Relaxed structures from a DFT study of these cases:
- a single Mo adatom on bare MgO(100)
- a 2-atom Mo cluster on bare MgO(100)
- a 3-atom Mo cluster on bare MgO(100)
- a 4-atom Mo cluster on bare MgO(100)
- a 5-atom Mo cluster on bare MgO(100)
- a 6-atom Mo cluster on bare MgO(100)

They can include metastable forms and reference structures, such as a clean host or a free molecule. Learned potentials proposed many of the starting structures, and made any amorphous part.

A slab (Mg48Mo4O48), relaxed in r2SCAN+rVV10 with the first 32 atoms held:
100
Lattice="11.8655 0 0 0 11.8655 0 0 0 22.7" pbc="T T F"
O 1.465 1.476 2
O 4.431 1.476 2
O 7.398 1.476 2
O 10.364 1.476 2
Mg 2.948 2.96 2.04
Mg 5.915 2.96 2.04
Mg 8.881 2.96 2.04
Mg 11.847 2.96 2.04
O 1.465 4.443 2
O 4.431 4.443 2
O 7.398 4.443 2
O 10.364 4.443 2
Mg 2.948 5.926 2.04
Mg 5.915 5.926 2.04
Mg 8.881 5.926 2.04
Mg 11.847 5.926 2.04
O 1.465 7.409 2
O 4.431 7.409 2
O 7.398 7.409 2
O 10.364 7.409 2
Mg 2.948 8.892 2.04
Mg 5.915 8.892 2.04
Mg 8.881 8.892 2.04
Mg 11.847 8.892 2.04
O 1.465 10.376 2
O 4.431 10.376 2
O 7.398 10.376 2
O 10.364 10.376 2
Mg 2.948 11.859 2.04
Mg 5.915 11.859 2.04
Mg 8.881 11.859 2.04
Mg 11.847 11.859 2.04
Mg 1.467 1.474 4.114
Mg 4.425 1.471 4.111
Mg 7.4 1.475 4.123
Mg 10.367 1.474 4.118
O 2.949 2.956 4.112
O 5.917 2.964 4.121
O 8.872 2.967 4.13
O 11.855 2.952 4.105
Mg 1.467 4.44 4.117
Mg 4.424 4.441 4.12
Mg 7.391 4.433 4.117
Mg 10.38 4.426 4.112
O 2.947 5.925 4.114
O 5.928 5.923 4.147
O 11.84 5.935 4.13
Mg 1.466 7.406 4.123
Mg 4.425 7.416 4.122
Mg 7.392 7.416 4.133
Mg 10.373 7.416 4.118
O 2.945 8.897 4.112
O 5.917 8.89 4.129
O 8.883 8.88 4.146
O 11.843 8.89 4.122
Mg 1.47 10.382 4.112
Mg 4.428 10.379 4.119
Mg 7.392 10.381 4.121
Mg 10.366 10.383 4.12
O 2.948 11.859 4.112
O 5.911 11.862 4.112
O 8.881 11.86 4.114
O 11.851 11.858 4.111
O 8.876 5.93 4.16
Mg 8.88 0.006 6.208
Mg 11.852 0.001 6.203
O 1.468 1.474 6.228
O 4.422 1.467 6.225
O 7.393 1.474 6.228
O 10.375 1.464 6.227
Mg -0.001 2.943 6.199
Mg 5.869 2.91 6.192
Mg 2.941 2.955 6.203
O 1.477 4.432 6.227
O 4.413 4.428 6.215
O 10.405 4.402 6.166
Mg 2.936 5.925 6.208
Mg 8.96 5.851 6.208
O 1.466 7.413 6.228
O 4.403 7.423 6.214
Mg 0.031 8.939 6.192
Mg 2.945 8.896 6.205
Mg 5.871 8.939 6.239
O 1.474 10.385 6.226
O 4.42 10.387 6.229
O 7.385 10.405 6.213
O 10.38 10.394 6.214
Mg 2.946 11.861 6.202
Mg 5.912 11.862 6.204
Mg 8.921 2.909 6.255
O 7.366 4.384 6.314
Mg 0.032 5.885 6.253
Mg 5.81 5.938 6.251
O 7.361 7.446 6.276
O 10.418 7.441 6.314
Mg 8.869 8.998 6.251
Mo 7.449 4.827 8.437
Mo 7.669 7.142 8.402
Mo 9.97 7.354 8.444
Mo 9.576 5.22 9.117

A slab (Mg48Mo4O48, net moment 2 μB), relaxed in r2SCAN+rVV10 with the first 32 atoms held:
100
Lattice="11.8655 0 0 0 11.8655 0 0 0 22.7" pbc="T T F"
O 1.465 1.476 2
O 4.431 1.476 2
O 7.398 1.476 2
O 10.364 1.476 2
Mg 2.948 2.96 2.04
Mg 5.915 2.96 2.04
Mg 8.881 2.96 2.04
Mg 11.847 2.96 2.04
O 1.465 4.443 2
O 4.431 4.443 2
O 7.398 4.443 2
O 10.364 4.443 2
Mg 2.948 5.926 2.04
Mg 5.915 5.926 2.04
Mg 8.881 5.926 2.04
Mg 11.847 5.926 2.04
O 1.465 7.409 2
O 4.431 7.409 2
O 7.398 7.409 2
O 10.364 7.409 2
Mg 2.948 8.892 2.04
Mg 5.915 8.892 2.04
Mg 8.881 8.892 2.04
Mg 11.847 8.892 2.04
O 1.465 10.376 2
O 4.431 10.376 2
O 7.398 10.376 2
O 10.364 10.376 2
Mg 2.948 11.859 2.04
Mg 5.915 11.859 2.04
Mg 8.881 11.859 2.04
Mg 11.847 11.859 2.04
O 2.951 0.007 4.142
O 11.853 -0.001 4.129
Mg 1.45 1.461 4.118
Mg 4.452 1.456 4.11
Mg 7.408 1.475 4.121
Mg 10.364 1.475 4.127
O 2.948 2.96 4.131
O 5.901 2.957 4.142
O 8.881 2.96 4.114
O 11.861 2.963 4.142
Mg 7.398 4.444 4.127
Mg 10.354 4.444 4.121
Mg 1.444 4.464 4.111
Mg 4.447 4.458 4.119
O 2.945 5.912 4.142
O 5.909 5.92 4.129
O 8.877 5.93 4.112
O 11.842 5.931 4.113
Mg 1.464 7.419 4.121
Mg 4.433 7.409 4.127
Mg 7.397 7.408 4.12
Mg 10.354 7.419 4.11
O 2.948 8.892 4.114
O 5.919 8.889 4.112
O 8.881 8.892 4.112
O 11.843 8.896 4.112
Mg 1.464 10.375 4.127
Mg 4.433 10.366 4.121
Mg 7.408 10.366 4.11
Mg 10.365 10.377 4.12
O 5.919 11.854 4.114
O 8.885 11.854 4.112
Mg 2.948 2.959 6.103
O 7.42 1.458 6.218
O 10.355 1.471 6.222
Mg 8.881 2.959 6.212
O 7.407 4.448 6.222
O 10.341 4.461 6.218
Mg 8.871 5.929 6.206
Mg 5.94 5.951 6.247
Mg 11.791 5.982 6.181
O 1.446 7.432 6.218
O 4.436 7.418 6.222
O 7.401 7.413 6.232
O 10.351 7.423 6.225
Mg 2.948 8.892 6.212
Mg 5.918 8.882 6.206
Mg 8.881 8.892 6.205
Mg 11.844 8.903 6.206
O 1.46 10.366 6.222
O 4.45 10.353 6.218
O 7.411 10.362 6.225
O 10.361 10.372 6.232
Mg 5.971 11.803 6.181
Mg 11.822 11.833 6.246
Mg 8.891 11.855 6.206
O 4.497 1.411 6.263
O 1.452 1.464 6.292
Mg 5.998 2.953 6.272
Mg 11.764 2.966 6.272
O 1.399 4.508 6.262
O 4.444 4.455 6.291
Mg 2.941 6.009 6.273
Mg 2.955 11.776 6.273
Mo 4.217 1.691 8.438
Mo 1.68 4.229 8.438
Mo 1.966 1.976 8.461
Mo 3.932 3.944 8.46

A slab (Mg48Mo4O48, net moment 2 μB), relaxed in r2SCAN+rVV10 with the first 32 atoms held:
100
Lattice="11.8655 0 0 0 11.8655 0 0 0 22.7" pbc="T T F"
O 1.465 1.476 2
O 4.431 1.476 2
O 7.398 1.476 2
O 10.364 1.476 2
Mg 2.948 2.96 2.04
Mg 5.915 2.96 2.04
Mg 8.881 2.96 2.04
Mg 11.847 2.96 2.04
O 1.465 4.443 2
O 4.431 4.443 2
O 7.398 4.443 2
O 10.364 4.443 2
Mg 2.948 5.926 2.04
Mg 5.915 5.926 2.04
Mg 8.881 5.926 2.04
Mg 11.847 5.926 2.04
O 1.465 7.409 2
O 4.431 7.409 2
O 7.398 7.409 2
O 10.364 7.409 2
Mg 2.948 8.892 2.04
Mg 5.915 8.892 2.04
Mg 8.881 8.892 2.04
Mg 11.847 8.892 2.04
O 1.465 10.376 2
O 4.431 10.376 2
O 7.398 10.376 2
O 10.364 10.376 2
Mg 2.948 11.859 2.04
Mg 5.915 11.859 2.04
Mg 8.881 11.859 2.04
Mg 11.847 11.859 2.04
Mg 1.486 1.497 4.112
Mg 4.441 1.478 4.12
Mg 7.398 1.477 4.127
Mg 10.349 1.492 4.116
O 11.851 2.946 4.141
O 2.953 2.964 4.114
O 5.918 2.964 4.112
O 8.887 2.954 4.13
Mg 7.398 4.442 4.121
Mg 10.363 4.443 4.128
Mg 1.466 4.452 4.12
Mg 4.441 4.453 4.11
O 2.952 5.93 4.113
O 5.915 5.926 4.113
O 8.877 5.923 4.113
O 11.847 5.926 4.115
Mg 1.466 7.409 4.128
Mg 4.431 7.41 4.121
Mg 7.388 7.399 4.111
Mg 10.363 7.4 4.121
O 2.942 8.898 4.13
O 5.911 8.888 4.112
O 8.876 8.888 4.113
O 11.844 8.906 4.141
Mg 1.48 10.36 4.116
Mg 4.431 10.375 4.127
Mg 7.388 10.374 4.12
Mg 10.343 10.355 4.112
O 2.934 11.862 4.141
O 5.915 11.859 4.115
O 8.895 11.855 4.141
O 11.847 11.859 4.13
Mg 11.847 11.858 6.101
O 4.454 1.495 6.218
O 7.388 1.481 6.223
Mg 3.004 3.016 6.18
Mg 5.925 2.963 6.206
Mg 8.855 2.985 6.247
O 7.394 4.446 6.233
O 1.483 4.465 6.218
O 4.445 4.456 6.226
O 10.36 4.452 6.223
Mg 2.951 5.936 6.206
Mg 5.914 5.926 6.205
Mg 8.878 5.916 6.207
Mg 11.847 5.926 6.212
O 1.469 7.4 6.223
O 4.435 7.406 6.233
O 7.385 7.396 6.226
O 10.346 7.387 6.218
Mg 8.825 8.837 6.181
Mg 2.974 8.867 6.247
Mg 5.904 8.889 6.206
O 4.441 10.371 6.223
O 7.376 10.357 6.218
Mg 5.914 11.859 6.211
Mg 3.031 0.001 6.273
O 1.531 1.542 6.264
O 10.353 1.488 6.292
Mg 11.854 3.042 6.274
Mg 11.84 8.809 6.274
O 10.298 10.31 6.263
O 1.476 10.364 6.292
Mg 8.798 11.852 6.274
Mo 1.252 1.263 8.438
Mo 10.578 10.589 8.439
Mo 10.865 0.976 8.461
Mo 0.965 10.876 8.461

A slab (Mg48Mo4O48, net moment 2 μB), relaxed in r2SCAN+rVV10 with the first 32 atoms held:
100
Lattice="11.8655 0 0 0 11.8655 0 0 0 22.7" pbc="T T F"
O 1.465 1.476 2
O 4.431 1.476 2
O 7.398 1.476 2
O 10.364 1.476 2
Mg 2.948 2.96 2.04
Mg 5.915 2.96 2.04
Mg 8.881 2.96 2.04
Mg 11.847 2.96 2.04
O 1.465 4.443 2
O 4.431 4.443 2
O 7.398 4.443 2
O 10.364 4.443 2
Mg 2.948 5.926 2.04
Mg 5.915 5.926 2.04
Mg 8.881 5.926 2.04
Mg 11.847 5.926 2.04
O 1.465 7.409 2
O 4.431 7.409 2
O 7.398 7.409 2
O 10.364 7.409 2
Mg 2.948 8.892 2.04
Mg 5.915 8.892 2.04
Mg 8.881 8.892 2.04
Mg 11.847 8.892 2.04
O 1.465 10.376 2
O 4.431 10.376 2
O 7.398 10.376 2
O 10.364 10.376 2
Mg 2.948 11.859 2.04
Mg 5.915 11.859 2.04
Mg 8.881 11.859 2.04
Mg 11.847 11.859 2.04
Mg 1.46 1.47 4.115
Mg 4.425 1.47 4.121
Mg 7.404 1.47 4.121
Mg 10.369 1.47 4.115
O 2.953 2.964 4.128
O 8.876 2.964 4.128
O 11.847 2.956 4.113
Mg 1.462 4.443 4.121
Mg 4.428 4.443 4.131
Mg 7.401 4.443 4.131
Mg 10.368 4.444 4.121
O 2.953 5.921 4.129
O 8.876 5.921 4.13
O 11.847 5.93 4.113
Mg 1.46 7.415 4.116
Mg 4.426 7.416 4.122
Mg 7.404 7.416 4.122
Mg 10.369 7.415 4.116
O 2.944 8.895 4.112
O 5.915 8.893 4.112
O 8.886 8.895 4.112
O 11.847 8.895 4.114
Mg 1.463 10.375 4.116
Mg 4.429 10.376 4.115
Mg 7.4 10.376 4.115
Mg 10.366 10.375 4.116
O 2.944 11.856 4.113
O 5.915 11.859 4.113
O 8.885 11.857 4.113
O 11.847 11.856 4.114
O 5.915 2.976 4.163
O 5.915 5.909 4.164
O 4.413 1.449 6.21
O 7.416 1.45 6.212
O 1.452 1.465 6.228
O 10.377 1.465 6.228
Mg 2.889 2.917 6.213
Mg 8.941 2.917 6.211
Mg 11.848 2.961 6.203
O 1.45 4.443 6.221
O 10.379 4.442 6.221
Mg 11.847 5.924 6.204
Mg 2.89 5.968 6.217
Mg 8.938 5.968 6.219
O 1.453 7.42 6.229
O 4.413 7.438 6.21
O 7.416 7.439 6.208
O 10.377 7.42 6.229
Mg 2.945 8.903 6.202
Mg 5.915 8.916 6.2
Mg 8.884 8.903 6.202
Mg 11.847 8.897 6.202
O 1.464 10.376 6.234
O 4.431 10.376 6.23
O 7.398 10.376 6.231
O 10.365 10.376 6.234
Mg 2.944 11.848 6.201
Mg 5.914 11.836 6.201
Mg 8.885 11.848 6.202
Mg 11.847 11.854 6.202
Mg 5.914 2.833 6.255
O 4.343 4.441 6.334
O 7.486 4.439 6.335
Mg 5.915 6.056 6.262
Mo 4.846 4.434 8.428
Mo 6.983 4.432 8.428
Mo 5.92 5.542 10.573
Mo 5.908 3.483 10.654

A slab (Mg48Mo4O48, net moment 2 μB), relaxed in PBEsol with the first 32 atoms held:
100
Lattice="11.8655 0 0 0 11.8655 0 0 0 22.7" pbc="T T F"
O 1.465 1.476 2
O 4.431 1.476 2
O 7.398 1.476 2
O 10.364 1.476 2
Mg 2.948 2.96 2.04
Mg 5.915 2.96 2.04
Mg 8.881 2.96 2.04
Mg 11.847 2.96 2.04
O 1.465 4.443 2
O 4.431 4.443 2
O 7.398 4.443 2
O 10.364 4.443 2
Mg 2.948 5.926 2.04
Mg 5.915 5.926 2.04
Mg 8.881 5.926 2.04
Mg 11.847 5.926 2.04
O 1.465 7.409 2
O 4.431 7.409 2
O 7.398 7.409 2
O 10.364 7.409 2
Mg 2.948 8.892 2.04
Mg 5.915 8.892 2.04
Mg 8.881 8.892 2.04
Mg 11.847 8.892 2.04
O 1.465 10.376 2
O 4.431 10.376 2
O 7.398 10.376 2
O 10.364 10.376 2
Mg 2.948 11.859 2.04
Mg 5.915 11.859 2.04
Mg 8.881 11.859 2.04
Mg 11.847 11.859 2.04
O 11.853 -0.001 4.145
Mg 1.449 1.46 4.129
Mg 4.452 1.455 4.12
Mg 7.406 1.476 4.136
Mg 10.364 1.475 4.142
O 2.948 2.96 4.139
O 8.881 2.96 4.127
Mg 7.397 4.444 4.142
Mg 10.355 4.444 4.137
Mg 1.444 4.464 4.121
Mg 4.447 4.459 4.13
O 5.909 5.92 4.145
O 8.878 5.93 4.125
O 11.844 5.93 4.129
Mg 1.464 7.418 4.137
Mg 4.432 7.409 4.142
Mg 7.397 7.408 4.134
Mg 10.355 7.418 4.124
O 2.948 8.892 4.127
O 5.919 8.889 4.125
O 8.881 8.892 4.125
O 11.843 8.895 4.125
Mg 1.464 10.376 4.142
Mg 4.432 10.367 4.136
Mg 7.407 10.366 4.124
Mg 10.365 10.377 4.133
O 5.918 11.855 4.129
O 8.884 11.854 4.125
O 2.951 0.009 4.159
O 5.899 2.957 4.159
O 11.863 2.963 4.159
O 2.945 5.91 4.159
Mg 2.948 2.96 6.114
O 7.422 1.457 6.247
Mg 8.881 2.96 6.236
O 10.339 4.462 6.247
Mg 8.871 5.931 6.23
Mg 11.79 5.983 6.213
O 1.446 7.434 6.247
Mg 2.948 8.892 6.236
Mg 5.919 8.883 6.23
Mg 8.881 8.892 6.228
Mg 11.843 8.902 6.23
O 4.451 10.351 6.247
Mg 5.971 11.802 6.213
Mg 8.891 11.854 6.23
O 4.497 1.411 6.298
O 1.453 1.465 6.33
O 10.352 1.47 6.251
Mg 6.002 2.954 6.313
Mg 11.76 2.965 6.313
O 7.409 4.449 6.251
O 1.4 4.508 6.298
O 4.443 4.454 6.33
Mg 2.943 6.013 6.313
Mg 5.941 5.953 6.277
O 4.438 7.421 6.251
O 7.402 7.414 6.261
O 10.35 7.424 6.255
O 1.458 10.364 6.251
O 7.412 10.361 6.255
O 10.36 10.371 6.261
Mg 2.953 11.772 6.313
Mg 11.82 11.832 6.277
Mo 4.213 1.695 8.442
Mo 1.684 4.224 8.442
Mo 1.974 1.986 8.458
Mo 3.922 3.934 8.458

A slab (Mg48Mo4O48, net moment 2 μB), relaxed in rev-vdW-DF2 with the first 32 atoms held:
100
Lattice="11.8655 0 0 0 11.8655 0 0 0 22.7" pbc="T T F"
O 1.465 1.476 2
O 4.431 1.476 2
O 7.398 1.476 2
O 10.364 1.476 2
Mg 2.948 2.96 2.04
Mg 5.915 2.96 2.04
Mg 8.881 2.96 2.04
Mg 11.847 2.96 2.04
O 1.465 4.443 2
O 4.431 4.443 2
O 7.398 4.443 2
O 10.364 4.443 2
Mg 2.948 5.926 2.04
Mg 5.915 5.926 2.04
Mg 8.881 5.926 2.04
Mg 11.847 5.926 2.04
O 1.465 7.409 2
O 4.431 7.409 2
O 7.398 7.409 2
O 10.364 7.409 2
Mg 2.948 8.892 2.04
Mg 5.915 8.892 2.04
Mg 8.881 8.892 2.04
Mg 11.847 8.892 2.04
O 1.465 10.376 2
O 4.431 10.376 2
O 7.398 10.376 2
O 10.364 10.376 2
Mg 2.948 11.859 2.04
Mg 5.915 11.859 2.04
Mg 8.881 11.859 2.04
Mg 11.847 11.859 2.04
Mg 1.45 1.461 4.146
Mg 4.451 1.457 4.138
O 8.881 2.96 4.144
Mg 1.445 4.462 4.138
Mg 4.446 4.458 4.147
O 8.878 5.93 4.142
O 11.844 5.929 4.146
Mg 7.397 7.408 4.15
Mg 10.355 7.418 4.14
O 2.948 8.892 4.144
O 5.918 8.889 4.142
O 8.881 8.892 4.142
O 11.843 8.896 4.142
Mg 7.407 10.366 4.14
Mg 10.365 10.377 4.15
O 5.918 11.855 4.146
O 8.884 11.855 4.142
O 2.951 0.009 4.175
O 11.854 -0.001 4.161
Mg 7.407 1.476 4.152
Mg 10.364 1.475 4.158
O 2.948 2.96 4.165
O 5.899 2.957 4.174
O 11.863 2.962 4.174
Mg 7.398 4.444 4.158
Mg 10.355 4.444 4.152
O 2.945 5.911 4.174
O 5.908 5.92 4.161
Mg 1.464 7.418 4.152
Mg 4.433 7.409 4.158
Mg 1.464 10.376 4.158
Mg 4.432 10.366 4.152
Mg 2.948 2.959 6.157
Mg 11.792 5.981 6.244
Mg 5.969 11.804 6.244
O 4.491 1.416 6.33
O 7.42 1.458 6.275
O 10.355 1.471 6.281
Mg 5.997 2.953 6.34
Mg 8.881 2.959 6.273
Mg 11.765 2.966 6.34
O 7.406 4.448 6.281
O 1.405 4.503 6.33
O 10.342 4.461 6.275
Mg 8.871 5.93 6.268
Mg 2.942 6.009 6.34
Mg 5.941 5.952 6.311
O 1.446 7.431 6.275
O 4.437 7.418 6.281
O 7.402 7.413 6.291
O 10.351 7.423 6.284
Mg 2.948 8.892 6.273
Mg 5.919 8.883 6.268
Mg 8.881 8.892 6.266
Mg 11.843 8.902 6.268
O 1.459 10.367 6.281
O 4.45 10.354 6.275
O 7.411 10.362 6.284
O 10.36 10.371 6.291
Mg 2.955 11.776 6.34
Mg 11.821 11.832 6.311
Mg 8.89 11.855 6.268
O 1.454 1.466 6.364
O 4.442 4.454 6.363
Mo 4.223 1.686 8.516
Mo 1.969 1.98 8.531
Mo 3.929 3.941 8.53
Mo 1.675 4.234 8.516

A slab (Mg48Mo4O48, net moment 2 μB), relaxed in PBEsol with the first 32 atoms held:
100
Lattice="11.8655 0 0 0 11.8655 0 0 0 22.7" pbc="T T F"
O 1.465 1.476 2
O 4.431 1.476 2
O 7.398 1.476 2
O 10.364 1.476 2
Mg 2.948 2.96 2.04
Mg 5.915 2.96 2.04
Mg 8.881 2.96 2.04
Mg 11.847 2.96 2.04
O 1.465 4.443 2
O 4.431 4.443 2
O 7.398 4.443 2
O 10.364 4.443 2
Mg 2.948 5.926 2.04
Mg 5.915 5.926 2.04
Mg 8.881 5.926 2.04
Mg 11.847 5.926 2.04
O 1.465 7.409 2
O 4.431 7.409 2
O 7.398 7.409 2
O 10.364 7.409 2
Mg 2.948 8.892 2.04
Mg 5.915 8.892 2.04
Mg 8.881 8.892 2.04
Mg 11.847 8.892 2.04
O 1.465 10.376 2
O 4.431 10.376 2
O 7.398 10.376 2
O 10.364 10.376 2
Mg 2.948 11.859 2.04
Mg 5.915 11.859 2.04
Mg 8.881 11.859 2.04
Mg 11.847 11.859 2.04
Mg 1.461 1.471 4.129
Mg 4.426 1.47 4.136
Mg 7.403 1.47 4.136
Mg 10.369 1.471 4.129
O 2.954 2.965 4.144
O 8.875 2.965 4.144
O 11.847 2.956 4.126
Mg 1.462 4.443 4.137
Mg 4.428 4.443 4.143
Mg 7.401 4.443 4.143
Mg 10.367 4.443 4.137
O 2.954 5.921 4.145
O 8.875 5.921 4.145
O 11.847 5.93 4.126
Mg 1.461 7.414 4.13
Mg 4.426 7.415 4.136
Mg 7.404 7.415 4.136
Mg 10.368 7.414 4.13
O 2.943 8.895 4.125
O 5.915 8.893 4.124
O 8.886 8.895 4.125
O 11.847 8.895 4.127
Mg 1.463 10.376 4.129
Mg 4.428 10.376 4.128
Mg 7.401 10.376 4.128
Mg 10.366 10.376 4.129
O 2.943 11.856 4.125
O 5.915 11.859 4.125
O 8.886 11.856 4.125
O 11.847 11.856 4.127
O 5.915 2.977 4.18
O 5.915 5.909 4.18
O 4.412 1.444 6.238
O 7.418 1.444 6.239
Mg 2.889 2.915 6.247
Mg 8.94 2.915 6.247
Mg 11.847 2.961 6.227
Mg 11.847 5.925 6.227
Mg 2.889 5.971 6.248
Mg 8.94 5.971 6.249
O 4.412 7.442 6.239
O 7.418 7.442 6.238
Mg 2.943 8.905 6.225
Mg 5.915 8.918 6.223
Mg 8.886 8.905 6.225
Mg 11.847 8.897 6.226
Mg 2.943 11.846 6.225
Mg 5.914 11.834 6.223
Mg 8.886 11.846 6.225
Mg 11.847 11.854 6.226
O 1.451 1.464 6.258
O 10.378 1.464 6.258
Mg 5.914 2.826 6.293
O 1.45 4.443 6.25
O 10.38 4.443 6.25
Mg 5.915 6.061 6.292
O 1.451 7.422 6.258
O 10.378 7.422 6.258
O 1.464 10.376 6.263
O 4.431 10.376 6.258
O 7.399 10.376 6.258
O 10.365 10.376 6.263
O 4.344 4.442 6.372
O 7.486 4.442 6.371
Mo 4.841 4.445 8.435
Mo 6.988 4.444 8.435
Mo 5.913 3.42 10.617
Mo 5.919 5.472 10.61

A slab (Mg48Mo4O48, net moment 2 μB), relaxed in rev-vdW-DF2 with the first 32 atoms held:
100
Lattice="11.8655 0 0 0 11.8655 0 0 0 22.7" pbc="T T F"
O 1.465 1.476 2
O 4.431 1.476 2
O 7.398 1.476 2
O 10.364 1.476 2
Mg 2.948 2.96 2.04
Mg 5.915 2.96 2.04
Mg 8.881 2.96 2.04
Mg 11.847 2.96 2.04
O 1.465 4.443 2
O 4.431 4.443 2
O 7.398 4.443 2
O 10.364 4.443 2
Mg 2.948 5.926 2.04
Mg 5.915 5.926 2.04
Mg 8.881 5.926 2.04
Mg 11.847 5.926 2.04
O 1.465 7.409 2
O 4.431 7.409 2
O 7.398 7.409 2
O 10.364 7.409 2
Mg 2.948 8.892 2.04
Mg 5.915 8.892 2.04
Mg 8.881 8.892 2.04
Mg 11.847 8.892 2.04
O 1.465 10.376 2
O 4.431 10.376 2
O 7.398 10.376 2
O 10.364 10.376 2
Mg 2.948 11.859 2.04
Mg 5.915 11.859 2.04
Mg 8.881 11.859 2.04
Mg 11.847 11.859 2.04
Mg 1.461 1.471 4.145
Mg 10.368 1.471 4.146
O 11.847 2.956 4.143
O 11.847 5.93 4.143
Mg 1.461 7.414 4.146
Mg 10.368 7.414 4.146
O 2.944 8.894 4.142
O 5.915 8.893 4.142
O 8.885 8.894 4.142
O 11.847 8.895 4.144
Mg 1.463 10.376 4.145
Mg 4.429 10.376 4.144
Mg 7.401 10.376 4.144
Mg 10.366 10.376 4.145
O 2.944 11.857 4.142
O 5.915 11.859 4.142
O 8.885 11.857 4.142
O 11.847 11.856 4.144
Mg 4.426 1.47 4.153
Mg 7.403 1.47 4.153
O 2.955 2.965 4.161
O 5.915 2.977 4.195
O 8.874 2.965 4.161
Mg 1.462 4.443 4.152
Mg 4.429 4.443 4.156
Mg 7.4 4.443 4.156
Mg 10.367 4.443 4.153
O 2.955 5.92 4.161
O 5.915 5.909 4.195
O 8.874 5.92 4.161
Mg 4.426 7.415 4.153
Mg 7.403 7.415 4.153
O 4.413 1.449 6.267
O 7.416 1.449 6.267
O 1.452 1.465 6.287
O 10.377 1.465 6.287
Mg 5.914 2.837 6.325
Mg 2.893 2.917 6.279
Mg 8.936 2.917 6.279
Mg 11.847 2.96 6.265
O 1.452 4.443 6.279
O 10.377 4.443 6.279
Mg 11.847 5.925 6.265
Mg 2.893 5.969 6.28
Mg 5.915 6.049 6.323
Mg 8.936 5.969 6.281
O 1.452 7.421 6.287
O 4.413 7.437 6.267
O 7.416 7.437 6.266
O 10.377 7.421 6.287
Mg 2.944 8.904 6.262
Mg 5.915 8.915 6.26
Mg 8.885 8.904 6.262
Mg 11.847 8.897 6.263
O 1.464 10.376 6.292
O 4.431 10.376 6.289
O 7.399 10.376 6.289
O 10.365 10.376 6.292
Mg 2.944 11.847 6.262
Mg 5.915 11.837 6.261
Mg 8.885 11.847 6.262
Mg 11.847 11.854 6.263
O 4.355 4.443 6.405
O 7.474 4.443 6.405
Mo 4.837 4.445 8.506
Mo 6.993 4.444 8.506
Mo 5.912 3.417 10.708
Mo 5.916 5.481 10.701

A slab (Mg48Mo5O48), relaxed in r2SCAN+rVV10 with the first 32 atoms held:
101
Lattice="11.8655 0 0 0 11.8655 0 0 0 22.7" pbc="T T F"
O 1.465 1.476 2
O 4.431 1.476 2
O 7.398 1.476 2
O 10.364 1.476 2
Mg 2.948 2.96 2.04
Mg 5.915 2.96 2.04
Mg 8.881 2.96 2.04
Mg 11.847 2.96 2.04
O 1.465 4.443 2
O 4.431 4.443 2
O 7.398 4.443 2
O 10.364 4.443 2
Mg 2.948 5.926 2.04
Mg 5.915 5.926 2.04
Mg 8.881 5.926 2.04
Mg 11.847 5.926 2.04
O 1.465 7.409 2
O 4.431 7.409 2
O 7.398 7.409 2
O 10.364 7.409 2
Mg 2.948 8.892 2.04
Mg 5.915 8.892 2.04
Mg 8.881 8.892 2.04
Mg 11.847 8.892 2.04
O 1.465 10.376 2
O 4.431 10.376 2
O 7.398 10.376 2
O 10.364 10.376 2
Mg 2.948 11.859 2.04
Mg 5.915 11.859 2.04
Mg 8.881 11.859 2.04
Mg 11.847 11.859 2.04
Mg 1.463 1.476 4.11
Mg 4.42 1.476 4.112
Mg 7.408 1.476 4.131
Mg 10.372 1.477 4.117
O 2.949 2.963 4.107
O 5.926 2.966 4.145
O 11.856 2.966 4.1
Mg 1.462 4.444 4.11
Mg 4.419 4.449 4.111
Mg 7.405 4.441 4.122
Mg 10.37 4.445 4.12
O 2.946 5.93 4.107
O 5.92 5.921 4.125
O 8.871 5.92 4.135
O 11.85 5.932 4.107
Mg 1.461 7.409 4.11
Mg 4.419 7.409 4.107
Mg 7.405 7.409 4.128
Mg 10.369 7.409 4.121
O 2.946 8.888 4.107
O 5.92 8.897 4.125
O 8.871 8.898 4.135
O 11.85 8.886 4.107
Mg 1.462 10.374 4.11
Mg 4.419 10.37 4.11
Mg 7.405 10.377 4.123
Mg 10.37 10.374 4.12
O 2.949 11.856 4.107
O 5.926 11.853 4.145
O 11.856 11.853 4.101
O 8.865 2.966 4.155
O 8.865 11.852 4.155
O 1.474 1.476 6.219
O 4.4 1.476 6.194
O 10.426 1.476 6.152
Mg 0.004 2.959 6.193
Mg 2.924 2.961 6.197
Mg 5.797 2.982 6.221
O 1.468 4.444 6.222
O 4.403 4.466 6.204
O 10.4 4.469 6.191
Mg 2.93 5.927 6.192
Mg 11.858 5.927 6.196
Mg 5.871 5.968 6.194
Mg 8.922 5.954 6.242
O 1.466 7.409 6.224
O 4.411 7.409 6.221
O 7.391 7.409 6.231
O 10.379 7.409 6.23
Mg 5.871 8.85 6.194
Mg 2.93 8.892 6.192
Mg 8.922 8.864 6.242
Mg 11.859 8.892 6.195
O 10.4 10.349 6.191
O 1.468 10.374 6.222
O 4.403 10.353 6.204
Mg 5.796 11.836 6.221
Mg 0.004 11.859 6.193
Mg 2.924 11.857 6.197
O 7.378 1.477 6.251
Mg 9.011 2.972 6.3
Mg 9.012 11.847 6.3
O 7.374 4.497 6.365
O 7.374 10.32 6.365
Mo 7.308 1.476 8.302
Mo 7.23 4.094 8.516
Mo 7.229 10.723 8.515
Mo 8.817 3.065 9.307
Mo 8.816 11.75 9.307
